Relaxed structures from a DFT study of CH3C(C)C(CH2)O adsorbed on Ru(0001)

They can include metastable forms and reference structures, such as a clean host or a free molecule. Learned potentials proposed many of the starting structures, and made any amorphous part.

A slab (C5H5ORu64), relaxed in rev-vdW-DF2 with the first 32 atoms held:
75
Lattice="10.8425 0 0 -5.4212 9.3898 0 0 0 25" pbc="T T F"
Ru 0 1.565 6
Ru 2.711 1.565 6
Ru 5.421 1.565 6
Ru 8.132 1.565 6
Ru -1.355 3.912 6
Ru 1.355 3.912 6
Ru 4.066 3.912 6
Ru 6.777 3.912 6
Ru -2.711 6.26 6
Ru 0 6.26 6
Ru 2.711 6.26 6
Ru 5.421 6.26 6
Ru -4.066 8.607 6
Ru -1.355 8.607 6
Ru 1.355 8.607 6
Ru 4.066 8.607 6
Ru 1.355 0.783 8.138
Ru 4.066 0.783 8.138
Ru 6.777 0.783 8.138
Ru 9.487 0.783 8.138
Ru 0 3.13 8.138
Ru 2.711 3.13 8.138
Ru 5.421 3.13 8.138
Ru 8.132 3.13 8.138
Ru -1.355 5.477 8.138
Ru 1.355 5.477 8.138
Ru 4.066 5.477 8.138
Ru 6.777 5.477 8.138
Ru -2.711 7.825 8.138
Ru 0 7.825 8.138
Ru 2.711 7.825 8.138
Ru 5.421 7.825 8.138
Ru 5.426 1.538 10.23
Ru 4.055 3.914 10.247
Ru 6.792 3.927 10.25
Ru 2.731 1.546 10.281
Ru 0.009 1.561 10.267
Ru 8.133 1.555 10.275
Ru -1.345 3.908 10.264
Ru 1.352 3.907 10.277
Ru 0.007 6.243 10.276
Ru -2.711 6.26 10.277
Ru 2.716 6.254 10.274
Ru 5.436 6.257 10.276
Ru -4.056 8.602 10.271
Ru -1.352 8.611 10.285
Ru 1.351 8.603 10.266
Ru 4.073 8.599 10.279
Ru 9.487 0.747 12.329
Ru 1.38 0.783 12.342
Ru 0.02 3.122 12.325
Ru 2.675 3.145 12.325
Ru 5.401 3.166 12.281
Ru -1.326 5.494 12.322
Ru 1.36 5.468 12.333
Ru 4.04 5.492 12.318
Ru -2.693 7.85 12.346
Ru -0.001 7.775 12.331
Ru 2.699 7.835 12.332
Ru 5.421 7.84 12.331
Ru 6.833 0.745 12.404
Ru 4.033 0.758 12.45
Ru 8.17 3.112 12.359
Ru 6.765 5.467 12.412
C 5.486 1.597 13.637
C 5.525 2.826 14.398
C 6.782 3.647 14.409
O 6.659 4.969 14.436
C 8.091 3.062 14.536
H 8.139 2.043 14.93
H -1.995 3.746 14.933
H 3.463 2.811 15.042
C 4.43 3.241 15.348
H 4.346 4.336 15.393
H 4.657 2.873 16.365

A slab (C5H5ORu64), relaxed in rev-vdW-DF2 with the first 32 atoms held:
75
Lattice="10.8425 0 0 -5.4212 9.3898 0 0 0 25" pbc="T T F"
Ru 0 1.565 6
Ru 2.711 1.565 6
Ru 5.421 1.565 6
Ru 8.132 1.565 6
Ru -1.355 3.912 6
Ru 1.355 3.912 6
Ru 4.066 3.912 6
Ru 6.777 3.912 6
Ru -2.711 6.26 6
Ru 0 6.26 6
Ru 2.711 6.26 6
Ru 5.421 6.26 6
Ru -4.066 8.607 6
Ru -1.355 8.607 6
Ru 1.355 8.607 6
Ru 4.066 8.607 6
Ru 1.355 0.783 8.138
Ru 4.066 0.783 8.138
Ru 6.777 0.783 8.138
Ru 9.487 0.783 8.138
Ru 0 3.13 8.138
Ru 2.711 3.13 8.138
Ru 5.421 3.13 8.138
Ru 8.132 3.13 8.138
Ru -1.355 5.477 8.138
Ru 1.355 5.477 8.138
Ru 4.066 5.477 8.138
Ru 6.777 5.477 8.138
Ru -2.711 7.825 8.138
Ru 0 7.825 8.138
Ru 2.711 7.825 8.138
Ru 5.421 7.825 8.138
Ru 1.374 8.613 10.24
Ru 0.017 1.568 10.277
Ru 2.712 1.572 10.276
Ru 5.443 1.558 10.278
Ru 8.13 1.559 10.284
Ru -1.355 3.915 10.274
Ru 1.363 3.901 10.264
Ru 4.074 3.907 10.268
Ru 6.784 3.908 10.267
Ru -0.002 6.243 10.26
Ru -2.703 6.253 10.263
Ru 2.72 6.266 10.274
Ru 5.426 6.257 10.277
Ru -4.061 8.608 10.269
Ru -1.361 8.613 10.25
Ru 4.062 8.613 10.274
Ru 1.364 0.78 12.333
Ru 4.028 0.806 12.324
Ru 9.53 0.813 12.333
Ru 0.002 3.1 12.322
Ru 2.73 3.117 12.324
Ru 5.437 3.108 12.342
Ru 8.116 3.108 12.344
Ru 1.376 5.456 12.342
Ru 4.097 5.494 12.329
Ru 6.768 5.473 12.328
Ru -2.741 7.842 12.314
Ru -0.056 7.827 12.321
Ru 5.412 7.832 12.329
Ru 6.782 0.844 12.44
Ru -1.366 5.489 12.407
Ru 2.788 7.789 12.409
C 1.381 8.57 13.614
O 1.327 5.738 14.352
C 0.239 6.482 14.439
C 0.355 7.961 14.44
C -1.039 5.789 14.577
H -0.941 4.794 15.025
H -1.867 6.367 14.996
H 4.994 0.455 15.12
H -1.534 8.476 15.399
C -0.478 8.781 15.395
H -0.091 8.671 16.423

A slab (C5H5ORu64), relaxed in rev-vdW-DF2 with the first 32 atoms held:
75
Lattice="10.8425 0 0 -5.4212 9.3898 0 0 0 25" pbc="T T F"
Ru 0 1.565 6
Ru 2.711 1.565 6
Ru 5.421 1.565 6
Ru 8.132 1.565 6
Ru -1.355 3.912 6
Ru 1.355 3.912 6
Ru 4.066 3.912 6
Ru 6.777 3.912 6
Ru -2.711 6.26 6
Ru 0 6.26 6
Ru 2.711 6.26 6
Ru 5.421 6.26 6
Ru -4.066 8.607 6
Ru -1.355 8.607 6
Ru 1.355 8.607 6
Ru 4.066 8.607 6
Ru 1.355 0.783 8.138
Ru 4.066 0.783 8.138
Ru 6.777 0.783 8.138
Ru 9.487 0.783 8.138
Ru 0 3.13 8.138
Ru 2.711 3.13 8.138
Ru 5.421 3.13 8.138
Ru 8.132 3.13 8.138
Ru -1.355 5.477 8.138
Ru 1.355 5.477 8.138
Ru 4.066 5.477 8.138
Ru 6.777 5.477 8.138
Ru -2.711 7.825 8.138
Ru 0 7.825 8.138
Ru 2.711 7.825 8.138
Ru 5.421 7.825 8.138
Ru 0.018 6.247 10.248
Ru -2.7 6.26 10.249
Ru 0.009 1.554 10.272
Ru 2.718 1.561 10.264
Ru 5.431 1.564 10.272
Ru 8.134 1.557 10.273
Ru -1.338 3.893 10.263
Ru 1.361 3.917 10.275
Ru 4.07 3.912 10.268
Ru 6.779 3.92 10.277
Ru 5.44 6.249 10.285
Ru 2.711 6.255 10.275
Ru -4.066 8.604 10.26
Ru -1.343 8.609 10.271
Ru 1.36 8.602 10.269
Ru 4.077 8.606 10.276
Ru 1.348 0.8 12.317
Ru 4.087 0.832 12.324
Ru 6.773 0.775 12.331
Ru 9.493 0.78 12.328
Ru 0.004 3.078 12.325
Ru 2.702 3.136 12.337
Ru 5.412 3.132 12.331
Ru 8.121 3.07 12.317
Ru 4.042 5.471 12.336
Ru 2.744 7.845 12.328
Ru 5.394 7.825 12.324
Ru -1.437 5.391 12.367
Ru 1.438 5.449 12.427
Ru 6.821 5.491 12.384
Ru -2.733 7.913 12.406
Ru -0.029 7.879 12.376
C 0.013 6.185 13.571
O -2.55 5.662 14.147
C -2.121 6.945 14.388
C -0.631 7.106 14.45
C -3.064 7.962 14.641
H -4.079 7.661 14.912
H -2.719 8.903 15.072
H 1.098 7.861 15.48
C 0.012 7.796 15.623
H -0.378 8.816 15.755
H -0.191 7.233 16.551

A slab (C5H5ORu64), relaxed in rev-vdW-DF2 with the first 32 atoms held:
75
Lattice="10.8425 0 0 -5.4212 9.3898 0 0 0 25" pbc="T T F"
Ru 0 1.565 6
Ru 2.711 1.565 6
Ru 5.421 1.565 6
Ru 8.132 1.565 6
Ru -1.355 3.912 6
Ru 1.355 3.912 6
Ru 4.066 3.912 6
Ru 6.777 3.912 6
Ru -2.711 6.26 6
Ru 0 6.26 6
Ru 2.711 6.26 6
Ru 5.421 6.26 6
Ru -4.066 8.607 6
Ru -1.355 8.607 6
Ru 1.355 8.607 6
Ru 4.066 8.607 6
Ru 1.355 0.783 8.138
Ru 4.066 0.783 8.138
Ru 6.777 0.783 8.138
Ru 9.487 0.783 8.138
Ru 0 3.13 8.138
Ru 2.711 3.13 8.138
Ru 5.421 3.13 8.138
Ru 8.132 3.13 8.138
Ru -1.355 5.477 8.138
Ru 1.355 5.477 8.138
Ru 4.066 5.477 8.138
Ru 6.777 5.477 8.138
Ru -2.711 7.825 8.138
Ru 0 7.825 8.138
Ru 2.711 7.825 8.138
Ru 5.421 7.825 8.138
Ru 5.422 1.552 10.236
Ru 6.814 3.921 10.243
Ru -1.341 8.591 10.231
Ru 0.009 1.573 10.275
Ru 2.724 1.561 10.287
Ru 8.137 1.571 10.273
Ru -1.347 3.906 10.288
Ru 1.362 3.913 10.251
Ru 4.052 3.92 10.258
Ru -2.707 6.262 10.273
Ru 0.009 6.252 10.284
Ru 2.719 6.256 10.277
Ru 5.435 6.257 10.271
Ru -4.049 8.604 10.27
Ru 1.356 8.604 10.268
Ru 4.076 8.611 10.264
Ru 1.333 0.765 12.338
Ru 9.526 0.776 12.322
Ru 0.044 3.126 12.333
Ru 5.422 3.187 12.29
Ru -1.344 5.5 12.333
Ru 1.372 5.478 12.332
Ru 4.064 5.528 12.332
Ru 6.783 5.513 12.32
Ru -2.693 7.85 12.335
Ru -0.002 7.805 12.324
Ru 2.72 7.811 12.319
Ru 5.426 7.831 12.33
Ru 6.787 0.74 12.364
Ru 4.036 0.79 12.415
Ru 8.127 3.133 12.405
Ru 2.725 3.101 12.456
C 4.177 2.299 13.728
C 6.614 2.253 14.429
C 5.262 2.912 14.44
O 7.685 3.029 14.442
C 6.77 0.824 14.534
H 5.916 0.271 14.937
H 7.745 0.512 14.922
H 4.201 4.676 15.088
C 5.082 4.082 15.374
H 5.974 4.725 15.371
H 4.928 3.719 16.406

A slab (C5H5ORu64), relaxed in rev-vdW-DF2 with the first 32 atoms held:
75
Lattice="10.8425 0 0 -5.4212 9.3898 0 0 0 25" pbc="T T F"
Ru 0 1.565 6
Ru 2.711 1.565 6
Ru 5.421 1.565 6
Ru 8.132 1.565 6
Ru -1.355 3.912 6
Ru 1.355 3.912 6
Ru 4.066 3.912 6
Ru 6.777 3.912 6
Ru -2.711 6.26 6
Ru 0 6.26 6
Ru 2.711 6.26 6
Ru 5.421 6.26 6
Ru -4.066 8.607 6
Ru -1.355 8.607 6
Ru 1.355 8.607 6
Ru 4.066 8.607 6
Ru 1.355 0.783 8.138
Ru 4.066 0.783 8.138
Ru 6.777 0.783 8.138
Ru 9.487 0.783 8.138
Ru 0 3.13 8.138
Ru 2.711 3.13 8.138
Ru 5.421 3.13 8.138
Ru 8.132 3.13 8.138
Ru -1.355 5.477 8.138
Ru 1.355 5.477 8.138
Ru 4.066 5.477 8.138
Ru 6.777 5.477 8.138
Ru -2.711 7.825 8.138
Ru 0 7.825 8.138
Ru 2.711 7.825 8.138
Ru 5.421 7.825 8.138
Ru 0.021 6.251 10.231
Ru 0.008 1.554 10.272
Ru 2.719 1.56 10.266
Ru 5.425 1.562 10.275
Ru 8.134 1.56 10.272
Ru -1.345 3.912 10.272
Ru 1.359 3.911 10.267
Ru 4.069 3.912 10.265
Ru 6.78 3.911 10.273
Ru -2.694 6.256 10.273
Ru 2.713 6.255 10.272
Ru 5.433 6.253 10.28
Ru -4.068 8.608 10.266
Ru -1.343 8.6 10.28
Ru 1.36 8.606 10.269
Ru 4.081 8.603 10.276
Ru 1.342 0.813 12.315
Ru 4.087 0.817 12.327
Ru 6.778 0.785 12.331
Ru 9.488 0.781 12.326
Ru -0.001 3.084 12.324
Ru 2.703 3.135 12.336
Ru 5.411 3.13 12.327
Ru 8.126 3.076 12.321
Ru 4.038 5.475 12.334
Ru 2.741 7.845 12.326
Ru 5.388 7.821 12.325
Ru -1.441 5.414 12.418
Ru 1.444 5.436 12.41
Ru 6.785 5.465 12.363
Ru -2.741 7.905 12.366
Ru -0.012 7.868 12.376
C 0.08 6.172 13.601
C -2.478 5.626 14.333
C -1.954 6.994 14.448
H 7.244 5.611 14.464
C -0.459 7.147 14.482
O -2.753 8.014 14.489
H -2.023 4.853 14.964
H 1.292 7.973 15.421
C 0.216 7.868 15.615
H -0.219 8.869 15.749
H 0.082 7.309 16.558
